Relaxed structures from a DFT study of these cases:
- Hf on Zn's site near the interface of amorphous Al2O3 on amorphous InGaZn4O7
- Hf on Zn's site with added H near the interface of amorphous Al2O3 on amorphous InGaZn4O7

They can include metastable forms and reference structures, such as a clean host or a free molecule. Learned potentials proposed many of the starting structures, and made any amorphous part.

A periodic cell (Al52Ga11HHfIn11O155Zn43, charge +3), relaxed in r2SCAN:
274
Lattice="11 0 0 0 11 0 0 0 25.5228" pbc="T T T"
Zn 3.594 4.363 0.047
O 2.193 0.304 0.052
Al 3.628 1.34 0.051
Zn 0.557 1.31 0.177
O 5.533 3.879 0.152
Zn 2.387 6.869 0.206
O 8.577 7.758 0.214
Al 10.687 4.582 0.336
Zn 10.556 7.901 0.403
Zn 5.114 8.665 0.384
Ga 6.664 0.509 0.5
In 7.554 5.839 0.619
O 7.018 9.737 0.608
O 3.224 8.801 0.768
Zn 8.632 2.332 1.384
O 3.01 5.6 1.438
O 6.041 7.216 1.457
O 3.976 1.872 1.712
O 10.431 1.575 1.838
O 7.768 4.024 2.028
O 6.893 1.382 2.112
O 10.842 4.486 2.141
O 0.847 7.633 2.104
In 5.724 3.205 2.227
In 7.754 8.476 2.154
Zn 4.462 6.555 2.358
Zn 1.347 5.746 2.509
Zn 2.351 8.888 2.554
O 8.742 6.658 2.674
Zn 10.655 10.921 2.784
Ga 3.066 0.964 3.037
O 1.671 10.694 3.02
O 9.523 9.384 3.076
Zn 0.355 2.797 3.15
O 4.881 4.89 3.273
Zn 10.459 7.668 3.474
In 8.964 4.806 3.591
O 3.806 7.943 3.62
O 6.974 9.61 3.719
Zn 6.322 0.659 3.835
O 2.167 2.421 3.837
O 4.397 10.989 3.876
O 5.494 2.541 4.353
O 1.928 5.484 4.419
Zn 5.251 9.027 4.403
In 3.448 3.879 4.596
O 10.214 3.411 4.711
Zn 5.803 5.735 4.731
Ga 8.655 10.037 4.703
O 10.3 0.193 4.837
O 0.957 8.448 4.84
Zn 2.598 7.3 5.016
Zn 1.109 10.41 4.989
O 9.947 6.427 5.132
O 7.603 4.989 5.258
O 7.688 0.524 5.351
O 6.41 7.358 5.508
Zn 4.253 0.468 5.743
In 0.379 4.868 5.742
Zn 9.434 1.633 5.91
Ga 8.168 6.825 5.886
O 4.645 4.732 6.043
In 6.439 3.252 6.126
O 8.855 8.764 6.124
O 2.383 0.203 6.223
O 5.163 9.73 6.28
In 10.829 8.022 6.537
O 1.784 3.599 6.674
O 3.225 7.709 6.817
Zn 6.65 10.912 6.875
O 5.34 1.501 7.015
Zn 1.469 1.679 6.98
Zn 5.212 7.948 7.016
O 8.198 2.54 7.157
Zn 2.761 9.588 7.41
O 0.544 6.203 7.463
O 10.679 1.457 7.63
O 8.628 6.756 7.77
O 0.826 9.281 7.79
Zn 4.617 5.129 7.931
O 6.153 3.998 8.178
Zn 2.276 6.863 8.264
Zn 4.153 1.343 8.52
Ga 1.916 3.879 8.52
O 5.675 6.788 8.496
Zn 9.674 2.868 8.568
Zn 0.078 10.831 8.624
Zn 6.941 2.313 8.741
Zn 7.269 5.506 8.655
In 8.286 8.605 8.703
O 7.072 10.256 8.656
O 2.487 2.168 8.91
Zn 10.221 5.713 8.908
O 3.771 10.398 8.874
O 3.084 5.161 9.105
O 0.324 4.042 9.409
O 8.723 4.503 9.45
O 9.559 9.975 9.709
Zn 5.516 10.388 9.804
O 5.612 1.433 9.931
O 2.555 7.712 9.946
O 8.49 1.98 10.047
O 1.171 0.027 10.267
Zn 5.505 7.341 10.318
O 10.538 6.99 10.429
O 7.607 7.464 10.436
Ga 8.454 0.223 10.57
In 2.87 9.673 10.685
In 2.137 1.751 11.006
Ga 8.343 3.602 11.138
Ga 1.242 7.254 11.111
Zn 3.499 5.125 11.19
O 4.946 8.991 11.172
Ga 5.354 2.468 11.424
O 6.539 3.907 11.372
Zn 0.357 4.418 11.38
Zn 10.854 10.095 11.382
O 3.67 3.216 11.496
H 6.448 9.736 11.541
O 7.125 10.453 11.625
Hf 8.967 6.994 11.738
O 3.492 0.343 11.819
O 9.518 4.944 11.902
O 4.963 6.235 11.867
O 1.729 5.716 12.041
O 1.214 8.861 11.998
O 9.564 0.329 12.14
O 0.599 2.648 12.091
O 9.487 8.637 12.707
Zn 6.34 5.278 12.816
O 8.412 2.624 12.872
Zn 4.765 7.886 12.996
Ga 10.127 1.933 13.092
O 5.591 1.654 13.171
Zn 8.285 10.071 13.203
Al 4.092 0.519 13.449
O 8.006 6.306 13.535
Zn 0.192 8.574 13.694
O 2.983 7.525 13.821
Zn 9.6 5.169 13.916
Al 1.988 6.034 14.014
Zn 4.282 3.217 14.139
O 0.153 6.636 14.105
O 6.295 8.305 14.148
O 0.207 1.088 14.246
Ga 7.085 2.436 14.154
Zn 1.513 2.653 14.172
O 2.714 4.394 14.207
O 3.129 1.631 14.299
O 4.246 9.961 14.329
O 10.485 3.605 14.408
O 6.199 4.106 14.351
O 7.249 10.667 14.645
O 1.299 9.609 14.864
Al 7.552 7.363 14.998
Al 2.906 8.874 14.965
Al 5.827 9.743 15.256
Al 0.375 10.979 15.537
O 7.806 1.916 15.772
O 9.122 7.794 15.778
O 1.708 5.978 15.885
O 9.706 10.401 15.923
Al 8.144 0.218 16.041
O 4.314 5.698 15.992
Al 0.078 6.73 15.977
Al 10.737 3.741 16.137
Al 2.901 4.471 16.132
Al 5.874 4.779 16.094
O 1.473 3.239 16.24
O 4.606 3.234 16.153
O 6.838 6.361 16.222
O 5.351 0.139 16.548
O 10.028 5.386 16.486
O 3.217 8.354 16.601
O 6.512 8.912 16.697
O 0.869 0.569 17.025
O 7.365 4.147 17.01
O 0.333 8.172 17.043
Al 9.735 8.955 16.971
Al 4.843 1.769 17.119
O 9.831 2.838 17.267
Al 3.568 6.494 17.447
Al 1.62 1.994 17.536
Al 8.524 5.36 17.538
Al 7.942 2.531 17.582
O 7.751 0.077 17.762
Al 6.45 7.469 17.816
Al 1.92 8.621 17.836
O 3.284 1.519 17.926
O 3.034 4.744 17.903
Al 6.108 10.258 17.997
O 6.155 2.326 18.22
O 5.078 6.505 18.429
O 7.818 6.623 18.561
O 2.448 7.184 18.636
O 9.47 9.435 18.659
O 2.209 10.039 18.803
O 1.094 2.945 18.917
Al 10.199 3.077 19.128
O 9.193 4.591 19.077
O 5.942 8.81 19.052
Al 3.335 0.327 19.243
O 8.771 1.929 19.157
O 5.098 0.133 19.326
Al 8.957 0.162 19.279
Al 2.507 4.188 19.472
Al 5.745 3.103 19.735
O 3.939 3.122 20.091
O 6.481 4.692 20.064
O 1.145 5.289 20.073
Al 5.214 5.927 20.104
O 0.73 8.408 20.115
Al 9.999 8.505 20.06
Al 8.209 5.622 20.159
O 10.677 0.257 20.257
Al 2.026 6.956 20.34
Al 1.185 10.139 20.409
O 9.35 6.992 20.477
O 3.581 5.592 20.641
Al 5.028 8.653 20.574
O 7.748 10.791 20.562
O 2.452 0.415 20.778
Al 6.104 0.354 20.879
O 10.547 3.035 20.959
O 3.296 8.351 20.973
O 5.893 2.076 21.159
O 5.858 7.175 21.195
Al 0.589 4.364 21.436
O 9.526 9.188 21.649
Al 10.748 1.427 21.678
O 5.292 9.989 21.668
Al 4.235 2.643 21.846
O 8.381 5.547 22.032
O 2.203 3.76 22.07
O 1.829 6.637 22.144
Al 9.029 7.299 22.198
Al 8.4 10.477 22.235
O 0.961 10.057 22.347
O 9.236 1.121 22.519
Al 3.296 5.349 22.515
Al 2.357 0.313 22.572
Al 2.961 8.093 22.741
O 3.957 1.155 22.778
O 4.716 4.096 22.81
O 6.835 0.328 22.998
O 1.071 1.603 22.951
O 10.805 4.813 22.979
O 7.64 7.933 23.028
Al 5.971 7.24 23.09
O 4.203 6.858 23.171
Al 8.971 4.573 23.335
O 10.426 7.499 23.3
O 7.564 3.383 23.395
Al 10.619 9.321 23.371
Al 5.072 10.576 23.392
Al 7.904 1.664 23.54
O 3.259 9.857 23.503
Al 0.802 6.36 23.65
Al 1.648 3.254 23.785
O 8.967 9.95 23.906
Al 6.049 4.218 23.979
O 2.306 5.109 24.114
O 5.772 8.884 24.108
O 6.515 5.889 24.214
O 1.916 7.888 24.211
Al 7.715 8.89 24.571
O 3.018 2.726 24.775
Al 2.126 9.571 25.021
O 5.059 0.411 25.099
O 0.396 3.152 25.118
O 9.08 4.749 25.121
O 0.3 9.568 25.092
O 8.035 1.48 25.27
O 0.373 6.144 25.441

A periodic cell (Al52Ga11HHfIn11O155Zn43, net moment 1 μB), relaxed in r2SCAN:
274
Lattice="11 0 0 0 11 0 0 0 25.5228" pbc="T T T"
Al 3.615 1.363 0.022
Zn 3.551 4.394 0.044
Zn 0.544 1.332 0.208
O 5.5 3.891 0.157
O 8.555 7.763 0.183
Al 10.675 4.578 0.346
Zn 2.238 6.977 0.385
Zn 10.509 7.899 0.424
Zn 5.08 8.649 0.394
Ga 6.636 0.509 0.513
O 7.004 9.74 0.597
In 7.556 5.826 0.664
O 3.197 8.855 0.792
Zn 8.597 2.326 1.415
O 2.982 5.601 1.439
O 6.005 7.214 1.437
O 3.931 1.902 1.675
O 10.397 1.564 1.821
O 7.731 4.004 2.044
O 6.856 1.382 2.113
O 10.837 4.475 2.136
O 0.867 7.608 2.071
In 7.733 8.461 2.148
In 5.677 3.214 2.267
Zn 4.454 6.522 2.38
Zn 1.345 5.692 2.582
O 8.692 6.604 2.568
Zn 2.348 8.906 2.629
Zn 10.642 10.911 2.788
Ga 3.024 0.98 3.007
O 9.516 9.351 3.034
O 1.633 10.703 2.997
Zn 0.308 2.785 3.171
O 4.862 4.894 3.332
Zn 10.485 7.665 3.486
In 8.915 4.813 3.629
O 3.784 7.914 3.613
O 6.951 9.592 3.698
Zn 6.297 0.635 3.834
O 2.138 2.436 3.803
O 4.375 10.985 3.761
O 5.457 2.517 4.366
Zn 5.233 8.978 4.42
O 1.917 5.482 4.456
O 10.168 3.385 4.71
In 3.407 3.86 4.676
Ga 8.634 10.031 4.684
O 10.261 0.187 4.806
Zn 5.743 5.775 4.835
O 0.975 8.43 4.801
Zn 1.062 10.396 5.047
O 9.925 6.41 5.057
Zn 2.632 7.285 5.082
O 7.561 5.014 5.282
O 7.643 0.492 5.357
Zn 4.231 0.564 5.621
O 6.38 7.41 5.578
In 0.345 4.842 5.767
Zn 9.41 1.626 5.924
Ga 8.151 6.865 5.9
O 8.885 8.747 6.039
O 4.64 4.704 6.092
O 2.395 0.249 6.151
In 6.42 3.233 6.168
O 4.96 9.767 6.178
In 10.836 8.017 6.53
O 1.842 3.604 6.651
Zn 6.529 10.88 6.848
O 3.287 7.676 6.853
O 5.299 1.496 6.978
Zn 1.493 1.685 6.963
O 8.177 2.507 7.187
Zn 5.336 8.151 7.224
Zn 2.848 9.6 7.345
O 0.553 6.215 7.445
O 10.696 1.516 7.587
O 0.842 9.425 7.602
O 8.668 6.793 7.75
Zn 4.638 5.146 7.974
O 6.179 4.004 8.197
Zn 2.315 6.819 8.255
O 6.663 9.713 8.358
Zn 4.173 1.162 8.52
Ga 1.957 3.833 8.516
Zn 9.683 2.913 8.56
Zn 7.284 5.554 8.642
O 5.666 6.75 8.552
Zn 0.087 10.88 8.592
In 8.363 8.675 8.729
Zn 6.955 2.356 8.837
O 2.523 2.117 8.895
Zn 10.242 5.741 8.9
O 3.833 10.275 8.893
O 3.093 5.12 9.145
O 0.356 4.032 9.395
O 8.733 4.576 9.451
O 9.512 10.177 9.638
O 5.623 1.323 9.861
O 2.38 7.704 9.911
O 8.585 2.086 10.072
Zn 5.72 10.226 10.071
O 1.191 10.968 10.239
O 10.462 7.004 10.429
Zn 5.584 7.31 10.388
O 7.604 7.718 10.424
In 2.873 9.614 10.659
Ga 8.557 0.394 10.776
In 2.135 1.694 10.982
Ga 1.158 7.226 11.145
Ga 8.338 3.692 11.157
Zn 3.488 5.049 11.199
O 4.786 8.858 11.251
Zn 10.826 10.02 11.324
Ga 5.315 2.247 11.41
O 6.504 3.623 11.365
Zn 0.414 4.373 11.364
H 7.386 5.694 11.412
O 7.095 10.592 11.426
O 3.673 3.13 11.553
Hf 8.84 6.896 11.709
O 3.506 0.32 11.83
O 9.635 4.899 11.922
O 4.9 6.156 11.891
O 1.146 8.823 12.05
O 0.682 2.633 12.143
O 1.721 5.713 12.087
O 9.754 0.357 12.171
Zn 6.398 5.194 12.664
O 9.319 8.604 12.702
O 8.472 2.637 12.919
Zn 4.74 7.831 12.974
Zn 7.686 9.681 12.992
Ga 10.174 1.918 13.102
O 5.577 1.583 13.226
Al 4.062 0.502 13.474
O 8.147 6.308 13.688
Zn 0.007 8.611 13.697
Zn 9.686 5.213 13.92
O 3.006 7.516 13.866
Zn 4.29 3.216 14.044
Al 2.008 6.048 14.036
Ga 7.095 2.415 14.116
O 6.359 8.327 14.093
Zn 1.534 2.699 14.155
O 2.74 4.41 14.242
O 0.224 6.696 14.219
O 3.124 1.63 14.333
O 6.206 4.102 14.299
O 0.193 1.206 14.392
O 10.606 3.706 14.44
O 4.221 9.954 14.36
O 7.222 10.638 14.632
O 1.247 9.612 14.846
Al 7.599 7.362 15.014
Al 2.86 8.885 14.954
Al 5.793 9.761 15.265
Al 0.387 10.997 15.564
O 7.795 1.897 15.772
O 9.08 7.835 15.891
Al 8.146 0.192 15.992
Al 5.908 4.788 16.03
O 4.351 5.694 16.011
O 1.803 5.991 15.978
O 9.73 10.428 15.971
O 4.614 3.238 16.124
Al 2.978 4.426 16.147
Al 0.178 6.735 16.053
Al 10.798 3.783 16.163
O 6.832 6.384 16.234
O 1.518 3.245 16.288
O 5.327 0.153 16.563
O 10.106 5.426 16.59
O 3.199 8.389 16.599
O 6.389 8.896 16.7
O 7.402 4.165 16.969
Al 9.76 8.986 17.003
O 0.919 0.531 17.072
Al 4.846 1.786 17.099
O 0.356 8.203 17.086
O 9.857 2.865 17.26
Al 3.524 6.485 17.419
Al 7.96 2.545 17.529
Al 8.542 5.385 17.539
Al 1.632 1.989 17.552
O 7.744 0.018 17.734
Al 6.422 7.46 17.807
Al 1.945 8.651 17.847
O 3.303 1.538 17.949
O 3.079 4.721 17.935
Al 6.09 10.251 17.988
O 6.168 2.342 18.2
O 5.033 6.549 18.443
O 7.784 6.611 18.58
O 2.433 7.19 18.637
O 9.488 9.443 18.692
O 2.241 10.04 18.847
O 1.096 2.936 18.942
O 8.773 1.912 19.109
Al 10.192 3.077 19.115
O 9.17 4.584 19.092
O 5.974 8.82 19.078
O 5.107 0.14 19.34
Al 8.941 0.151 19.255
Al 3.348 0.349 19.265
Al 2.511 4.186 19.496
Al 5.745 3.094 19.721
O 3.947 3.103 20.108
O 6.459 4.689 20.058
O 1.131 5.301 20.067
Al 5.194 5.925 20.089
O 0.738 8.418 20.148
Al 10.011 8.507 20.081
Al 8.186 5.628 20.159
O 10.681 0.266 20.267
Al 2.026 6.962 20.342
Al 1.19 10.152 20.428
O 9.347 6.995 20.479
O 3.568 5.579 20.64
Al 5.039 8.641 20.576
O 7.759 10.8 20.566
O 2.455 0.427 20.799
Al 6.112 0.345 20.886
O 10.517 3.042 20.951
O 3.31 8.337 20.984
O 5.915 2.072 21.154
O 5.857 7.156 21.194
Al 0.561 4.374 21.424
Al 10.739 1.44 21.675
O 9.529 9.194 21.658
O 5.299 9.978 21.671
Al 4.266 2.631 21.851
O 2.177 3.77 22.039
O 8.363 5.553 22.031
O 1.827 6.647 22.145
Al 9.025 7.298 22.203
Al 8.405 10.484 22.239
O 0.955 10.07 22.367
O 9.23 1.132 22.528
Al 3.281 5.337 22.513
Al 2.349 0.324 22.592
O 3.966 1.147 22.775
O 4.713 4.091 22.808
Al 2.97 8.074 22.758
O 1.063 1.621 22.932
O 6.832 0.325 22.993
O 10.78 4.819 22.966
O 7.629 7.95 23.012
Al 5.972 7.224 23.091
O 4.208 6.832 23.164
Al 8.949 4.582 23.344
O 10.432 7.497 23.29
O 7.544 3.383 23.394
Al 10.615 9.316 23.382
Al 5.066 10.561 23.396
O 3.258 9.846 23.495
Al 7.892 1.666 23.551
Al 0.818 6.358 23.668
Al 1.634 3.27 23.768
O 8.961 9.953 23.908
Al 6.033 4.224 24
O 2.271 5.095 24.088
O 5.754 8.871 24.11
O 6.534 5.886 24.211
O 1.936 7.868 24.237
Al 7.696 8.896 24.57
O 3.023 2.746 24.73
Al 2.116 9.576 25.018
O 5.043 0.413 25.087
O 0.392 3.161 25.106
O 9.067 4.735 25.124
O 0.293 9.545 25.094
O 8.007 1.481 25.275
O 0.337 6.144 25.43
O 2.171 0.333 25.489

A periodic cell (Al52Ga11HHfIn11O155Zn43, net moment 1 μB), relaxed in r2SCAN:
274
Lattice="11 0 0 0 11 0 0 0 25.5228" pbc="T T T"
Al 3.577 1.32 0.04
O 5.475 3.868 0.15
Zn 3.525 4.359 0.061
Zn 0.516 1.296 0.21
O 8.536 7.717 0.166
Al 10.628 4.549 0.326
Zn 2.217 6.929 0.361
Zn 5.03 8.61 0.356
Ga 6.606 0.438 0.479
Zn 10.472 7.879 0.495
In 7.462 5.752 0.648
O 6.969 9.675 0.578
O 3.146 8.811 0.772
Zn 8.603 2.196 1.398
O 2.926 5.563 1.444
O 5.895 7.183 1.378
O 3.894 1.843 1.7
O 10.402 1.479 1.836
O 7.713 3.833 1.989
O 6.83 1.291 2.084
O 10.797 4.417 2.115
O 0.808 7.589 2.13
In 7.691 8.371 2.129
In 5.664 3.116 2.261
Zn 4.409 6.474 2.381
O 8.38 6.433 2.486
Zn 1.274 5.679 2.575
Zn 2.342 8.855 2.607
Zn 10.694 10.833 2.836
O 9.508 9.283 2.959
Ga 3.03 0.907 3.068
O 1.659 10.626 3.056
Zn 0.317 2.725 3.163
O 4.834 4.801 3.286
In 8.934 4.684 3.504
O 3.745 7.867 3.628
Zn 10.554 7.743 3.686
O 6.936 9.52 3.686
O 4.435 10.905 3.728
Zn 6.377 0.52 3.787
O 2.131 2.382 3.857
O 5.409 2.397 4.429
O 1.9 5.466 4.43
Zn 5.145 9.029 4.367
Ga 8.646 9.922 4.633
O 10.206 3.28 4.722
In 3.38 3.883 4.661
Zn 5.768 5.704 4.732
O 10.304 0.058 4.834
O 9.907 6.188 4.776
O 0.908 8.374 5.01
O 7.526 4.822 5.108
Zn 2.56 7.265 5.107
Zn 1.135 10.331 5.225
O 7.71 0.429 5.332
Zn 4.445 0.779 5.539
O 6.467 7.264 5.531
In 0.29 4.912 5.749
O 8.957 8.476 5.747
Zn 9.447 1.599 5.833
Ga 8.248 6.647 5.781
O 2.61 0.406 5.999
O 4.661 4.674 6.081
In 6.473 3.252 6.155
O 5.05 9.764 6.206
Zn 1.502 1.805 6.522
O 1.81 3.707 6.662
O 3.371 7.699 6.804
In 10.795 8.257 6.877
Zn 6.611 10.853 6.866
Zn 5.379 7.982 7.016
O 5.45 1.521 7.085
O 8.273 2.501 7.225
Zn 3.159 9.727 7.237
O 10.856 1.539 7.447
O 0.643 6.337 7.388
O 1.148 9.726 7.449
O 8.761 6.071 7.484
Zn 4.621 5.104 7.97
O 6.215 4.017 8.215
Zn 2.391 6.888 8.216
Zn 4.186 1.331 8.547
Zn 9.812 2.818 8.45
Ga 1.859 3.869 8.52
O 5.635 6.784 8.522
O 6.967 9.98 8.494
Zn 0.359 0.043 8.604
Zn 7.251 5.6 8.574
In 8.723 8.941 8.653
Zn 6.976 2.321 8.755
Zn 10.226 5.899 8.771
O 3.966 10.423 8.904
O 2.592 2.287 9.07
O 3.045 5.152 9.147
O 0.152 4.129 9.307
O 9.725 10.557 9.71
O 2.483 7.797 9.878
O 5.697 1.463 9.953
Zn 5.775 10.383 10.027
O 8.659 2.382 10.088
O 8.178 5.479 10.25
O 1.319 0.093 10.32
Zn 5.512 7.434 10.28
O 10.598 6.973 10.441
O 7.599 8.057 10.572
In 2.954 9.725 10.623
Ga 8.641 0.629 10.762
H 7.492 8.995 10.941
In 2.249 1.803 11.108
Ga 1.283 7.301 11.128
Zn 3.555 5.122 11.161
O 4.852 8.964 11.234
Ga 8.319 3.83 11.274
Zn 0.453 4.428 11.325
Zn 10.909 10.197 11.366
O 7.295 10.551 11.358
Ga 5.394 2.376 11.492
O 6.507 3.823 11.553
Hf 8.946 6.873 11.609
O 3.767 3.251 11.746
O 3.617 0.391 11.85
O 4.995 6.256 11.831
O 9.728 4.909 12.033
O 1.21 8.905 12.018
O 1.787 5.755 12.06
O 0.696 2.703 12.172
O 9.694 0.424 12.312
O 9.431 8.593 12.646
Zn 6.307 5.307 12.83
O 8.445 2.666 12.928
Zn 4.75 7.924 12.942
Zn 8.177 10.05 13.041
O 5.665 1.581 13.249
Ga 10.188 2.055 13.208
Al 4.152 0.511 13.5
O 8.03 6.28 13.51
Zn 0.101 8.588 13.653
O 3.007 7.524 13.853
Zn 4.282 3.257 14.019
Zn 9.693 5.268 13.965
Al 2.026 6.049 14.036
Ga 7.102 2.467 14.162
Zn 1.585 2.658 14.213
O 0.223 6.659 14.208
O 6.247 8.225 14.187
O 2.706 4.404 14.267
O 0.259 1.187 14.378
O 3.195 1.629 14.355
O 6.183 4.115 14.376
O 4.238 9.947 14.359
O 10.482 3.649 14.473
O 7.262 10.561 14.632
O 1.258 9.596 14.861
Al 7.564 7.326 14.961
Al 2.879 8.883 14.962
Al 5.819 9.682 15.249
Al 0.38 10.977 15.566
O 7.789 1.875 15.778
O 9.081 7.812 15.786
O 9.714 10.412 15.95
Al 8.125 0.175 16.012
O 4.347 5.693 16.018
O 1.804 5.999 15.984
Al 5.881 4.761 16.094
Al 0.172 6.711 16.051
O 4.579 3.233 16.152
Al 10.752 3.743 16.184
Al 2.967 4.413 16.163
O 6.908 6.323 16.243
O 1.485 3.235 16.287
O 5.342 0.13 16.545
O 10.065 5.404 16.551
O 3.19 8.379 16.609
O 6.437 8.886 16.726
O 7.363 4.111 17.005
Al 9.723 8.949 16.961
O 0.884 0.519 17.077
Al 4.819 1.754 17.09
O 0.324 8.178 17.073
O 9.832 2.814 17.277
Al 3.504 6.482 17.419
Al 8.477 5.381 17.509
Al 1.605 1.971 17.561
Al 7.929 2.498 17.568
O 7.733 0.035 17.746
Al 6.414 7.462 17.833
Al 1.914 8.632 17.849
O 3.275 1.503 17.935
O 3.054 4.713 17.939
Al 6.076 10.246 17.997
O 6.132 2.301 18.205
O 5.024 6.525 18.431
O 7.767 6.603 18.591
O 2.407 7.172 18.634
O 9.447 9.405 18.658
O 2.211 10.022 18.841
O 1.072 2.922 18.941
O 8.743 1.898 19.146
Al 10.164 3.061 19.126
O 9.148 4.569 19.061
O 5.931 8.807 19.077
O 5.079 0.124 19.337
Al 8.927 0.13 19.265
Al 3.321 0.328 19.268
Al 2.487 4.172 19.502
Al 5.71 3.064 19.721
O 6.43 4.66 20.041
O 3.909 3.07 20.099
O 1.099 5.278 20.062
Al 8.173 5.595 20.149
Al 5.167 5.897 20.083
O 0.704 8.396 20.123
Al 9.975 8.472 20.054
O 10.647 0.24 20.252
Al 1.987 6.938 20.339
Al 1.154 10.126 20.424
O 9.346 6.949 20.469
O 3.539 5.547 20.629
Al 4.993 8.616 20.573
O 7.722 10.764 20.551
O 2.416 0.403 20.795
Al 6.084 0.321 20.9
O 10.494 3.021 20.953
O 3.265 8.307 20.978
O 5.877 2.05 21.154
O 5.818 7.134 21.182
Al 0.534 4.358 21.43
O 9.487 9.156 21.628
Al 10.709 1.414 21.672
O 5.245 9.956 21.657
Al 4.222 2.601 21.845
O 2.147 3.742 22.038
O 8.33 5.52 22.011
O 1.791 6.609 22.139
Al 8.999 7.269 22.186
Al 8.373 10.443 22.224
O 0.907 10.046 22.358
O 9.194 1.096 22.506
Al 3.246 5.307 22.514
Al 2.31 0.294 22.591
O 3.926 1.117 22.768
O 4.672 4.058 22.798
Al 2.932 8.041 22.753
O 1.031 1.594 22.928
O 6.792 0.295 22.958
O 10.744 4.798 22.965
O 7.598 7.912 22.997
Al 5.937 7.196 23.079
O 4.171 6.802 23.154
Al 8.907 4.557 23.335
O 10.401 7.468 23.271
O 7.508 3.348 23.379
Al 10.581 9.279 23.389
Al 5.021 10.525 23.385
Al 7.856 1.631 23.528
O 3.212 9.813 23.483
Al 0.774 6.333 23.669
Al 1.608 3.237 23.776
O 8.926 9.917 23.887
Al 5.994 4.184 23.984
O 2.238 5.064 24.091
O 5.714 8.844 24.078
O 6.496 5.846 24.179
O 1.894 7.835 24.224
Al 7.679 8.844 24.564
O 2.993 2.711 24.747
Al 2.07 9.54 25.011
O 5.001 0.374 25.074
O 0.353 3.126 25.099
O 9.026 4.712 25.104
O 0.253 9.506 25.095
O 7.976 1.412 25.244
O 0.304 6.123 25.442
O 2.135 0.294 25.479
